Relaxed structures: Sn3O4

In Sn3O4, one Sn atom in 12 (6-fold site) was replaced by Co, Cu or Cd. All runs used one cell of 28 atoms, in which the atoms and the lattice relaxed.

Co substituting for Sn (6-fold site) in Sn3O4 (P21/c), 1 in 12, spin-polarized, relaxed in r2SCAN+rVV10:
28
Lattice="0.4445 4.7589 -5.7752 0.4473 -4.7072 -5.7302 -7.8887 0.0031 -0.007" pbc="T T T"
O -0.002 -0.94 -9.954
Sn -1.811 0.009 -9.83
O -5.331 -1.423 -8.641
O -1.208 1.543 -8.596
Sn -4.631 0.032 -7.388
O -6.498 0.99 -7.325
O -0.31 -1.347 -7.072
O -0.188 3.408 -7.043
Sn -2.112 -2.407 -6.909
Sn -2.048 2.505 -6.922
O -5.596 -0.91 -5.789
Sn 0.446 0.026 -5.753
O -5.592 3.922 -5.804
O -1.405 -3.867 -5.708
O -1.401 0.965 -5.723
Sn -4.949 -2.451 -4.59
Sn -4.885 2.461 -4.603
O -6.809 -3.353 -4.469
O -6.687 1.402 -4.44
O -0.499 -0.935 -4.187
Sn -2.366 0.023 -4.124
Sn 0.224 -2.354 -2.865
O -5.789 -1.488 -2.917
O -1.666 1.477 -2.871
Sn 0.222 2.379 -2.888
Sn -5.186 0.045 -1.682
O -6.995 0.995 -1.558
Co 0 0 0

Co substituting for Sn (6-fold site) in Sn3O4 (P21/c), 1 in 12, spin-polarized, relaxed in rVV10 (doubtful):
28
Lattice="0.538 4.9308 -5.7707 0.5049 -4.8695 -5.7221 -8.2599 -0.0264 0.0678" pbc="T T T"
O 0.236 -0.877 -9.971
Sn -1.676 0.023 -9.783
O -1.145 1.723 -8.612
O -5.51 -1.646 -8.457
Sn -4.855 0.011 -7.338
O -6.768 0.995 -7.249
O -0.215 -1.361 -7.101
O -0.047 3.548 -6.948
Sn -2.033 -2.466 -6.848
Sn -1.994 2.643 -6.847
O -1.271 -4.086 -5.771
O -1.389 0.94 -5.764
O -5.828 -0.905 -5.66
Sn 0.521 0.031 -5.746
O -5.946 4.121 -5.654
Sn -5.223 -2.608 -4.578
Sn -5.184 2.501 -4.577
O -7.17 -3.513 -4.477
O -7.002 1.396 -4.324
O -0.449 -0.96 -4.176
Sn -2.362 0.024 -4.087
O -1.707 1.681 -2.968
Sn 0.252 -2.435 -2.861
Sn 0.269 2.465 -2.885
O -6.072 -1.688 -2.813
Sn -5.541 0.012 -1.642
O -7.453 0.912 -1.454
Co 0 0 0

Cu substituting for Sn (6-fold site) in Sn3O4 (P21/c), 1 in 12, spin-polarized, relaxed in r2SCAN+rVV10:
28
Lattice="0.4783 4.7632 -5.7766 0.44 -4.7203 -5.7426 -7.8744 -0.0308 0.0099" pbc="T T T"
O 0.018 -0.962 -9.995
Sn -1.771 0.02 -9.867
O -5.304 -1.484 -8.625
O -1.181 1.531 -8.605
Sn -4.611 -0.01 -7.386
O -6.461 0.963 -7.293
O -0.299 -1.331 -7.106
O -0.191 3.422 -7.097
Sn -2.082 -2.404 -6.924
Sn -2.015 2.505 -6.937
O -5.569 -0.951 -5.78
Sn 0.459 0.021 -5.76
O -5.592 3.857 -5.791
O -1.364 -3.845 -5.718
O -1.387 0.963 -5.729
Sn -4.941 -2.493 -4.573
Sn -4.874 2.416 -4.586
O -6.765 -3.41 -4.413
O -6.657 1.343 -4.403
O -0.496 -0.951 -4.216
Sn -2.345 0.023 -4.124
Sn 0.22 -2.36 -2.871
O -5.775 -1.519 -2.904
O -1.652 1.496 -2.884
Sn 0.239 2.382 -2.888
Sn -5.185 -0.008 -1.642
O -6.974 0.974 -1.514
Cu 0 0 0

Cu substituting for Sn (6-fold site) in Sn3O4 (P21/c), 1 in 12, spin-polarized, relaxed in rVV10:
28
Lattice="0.5243 4.9247 -5.8865 0.4734 -4.8637 -5.839 -8.0871 -0.0413 0.0475" pbc="T T T"
O 0.049 -0.995 -10.168
Sn -1.741 0.056 -9.993
O -1.179 1.661 -8.76
O -5.414 -1.555 -8.74
Sn -4.742 0.005 -7.516
O -6.627 0.997 -7.389
O -0.258 -1.37 -7.226
O -0.132 3.561 -7.226
Sn -2.063 -2.479 -7.007
Sn -1.986 2.615 -6.994
Sn 0.499 0.031 -5.863
O -5.711 4.024 -5.865
O -1.378 -4.004 -5.813
O -5.693 -0.939 -5.839
O -1.396 0.959 -5.839
Sn -5.103 -2.596 -4.685
Sn -5.026 2.498 -4.672
O -6.957 -3.542 -4.452
O -6.831 1.389 -4.452
O -0.462 -0.977 -4.289
Sn -2.348 0.015 -4.162
Sn 0.237 -2.432 -2.92
O -5.91 -1.641 -2.919
O -1.676 1.574 -2.938
Sn 0.262 2.462 -2.943
Sn -5.348 -0.036 -1.685
O -7.139 1.015 -1.51
Cu 0 0 0

Cd substituting for Sn (6-fold site) in Sn3O4 (P21/c), 1 in 12, relaxed in r2SCAN+rVV10:
28
Lattice="0.4496 4.6643 -5.8948 0.5133 -4.7696 -5.9818 -7.8979 0.0493 0.0338" pbc="T T T"
O -0.165 -1.173 -10.205
Sn -1.864 -0.109 -10.129
O -5.353 -1.349 -8.994
O -1.174 1.316 -8.861
Sn -4.645 -0.028 -7.602
O -6.474 0.949 -7.468
O -0.271 3.235 -7.412
Sn -2.065 -2.505 -7.28
O -0.221 -1.512 -7.27
Sn -2.057 2.301 -7.241
O -1.618 -3.874 -5.896
O -5.545 -0.919 -5.93
Sn 0.481 -0.053 -5.938
O -1.39 0.863 -5.913
O -5.317 3.818 -5.947
Sn -4.878 -2.357 -4.602
O -6.714 1.456 -4.573
Sn -4.87 2.449 -4.562
O -6.664 -3.291 -4.431
O -0.461 -1.005 -4.375
Sn -2.29 -0.028 -4.241
Sn 0.257 -2.385 -2.991
O -5.761 -1.372 -2.981
Sn 0.225 2.332 -2.947
O -1.582 1.293 -2.848
Sn -5.071 0.053 -1.714
O -6.77 1.117 -1.638
Cd 0 0 0

Cd substituting for Sn (6-fold site) in Sn3O4 (P21/c), 1 in 12, relaxed in rVV10:
28
Lattice="0.4572 4.8455 -5.9923 0.5538 -4.9263 -6.0556 -8.1093 0.077 0.0488" pbc="T T T"
O -0.127 -1.193 -10.356
Sn -1.846 -0.089 -10.242
O -5.482 -1.38 -9.108
O -1.204 1.438 -9.004
Sn -4.793 0.039 -7.732
O -6.662 1.024 -7.575
O -0.25 3.363 -7.511
O -0.19 -1.557 -7.363
Sn -2.064 -2.583 -7.335
Sn -2.072 2.405 -7.283
O -1.642 -4.068 -5.992
O -5.683 -0.858 -5.995
Sn 0.505 -0.04 -6.024
O -1.415 0.855 -6.004
O -5.457 4.064 -6.007
Sn -5.027 -2.409 -4.717
Sn -5.034 2.579 -4.664
O -6.909 1.554 -4.636
O -6.848 -3.367 -4.488
O -0.436 -1.028 -4.424
Sn -2.305 -0.043 -4.267
Sn 0.277 -2.463 -3.028
O -5.895 -1.442 -2.995
Sn 0.229 2.423 -2.996
O -1.616 1.376 -2.891
Sn -5.252 0.085 -1.757
O -6.971 1.19 -1.643
Cd 0 0 0
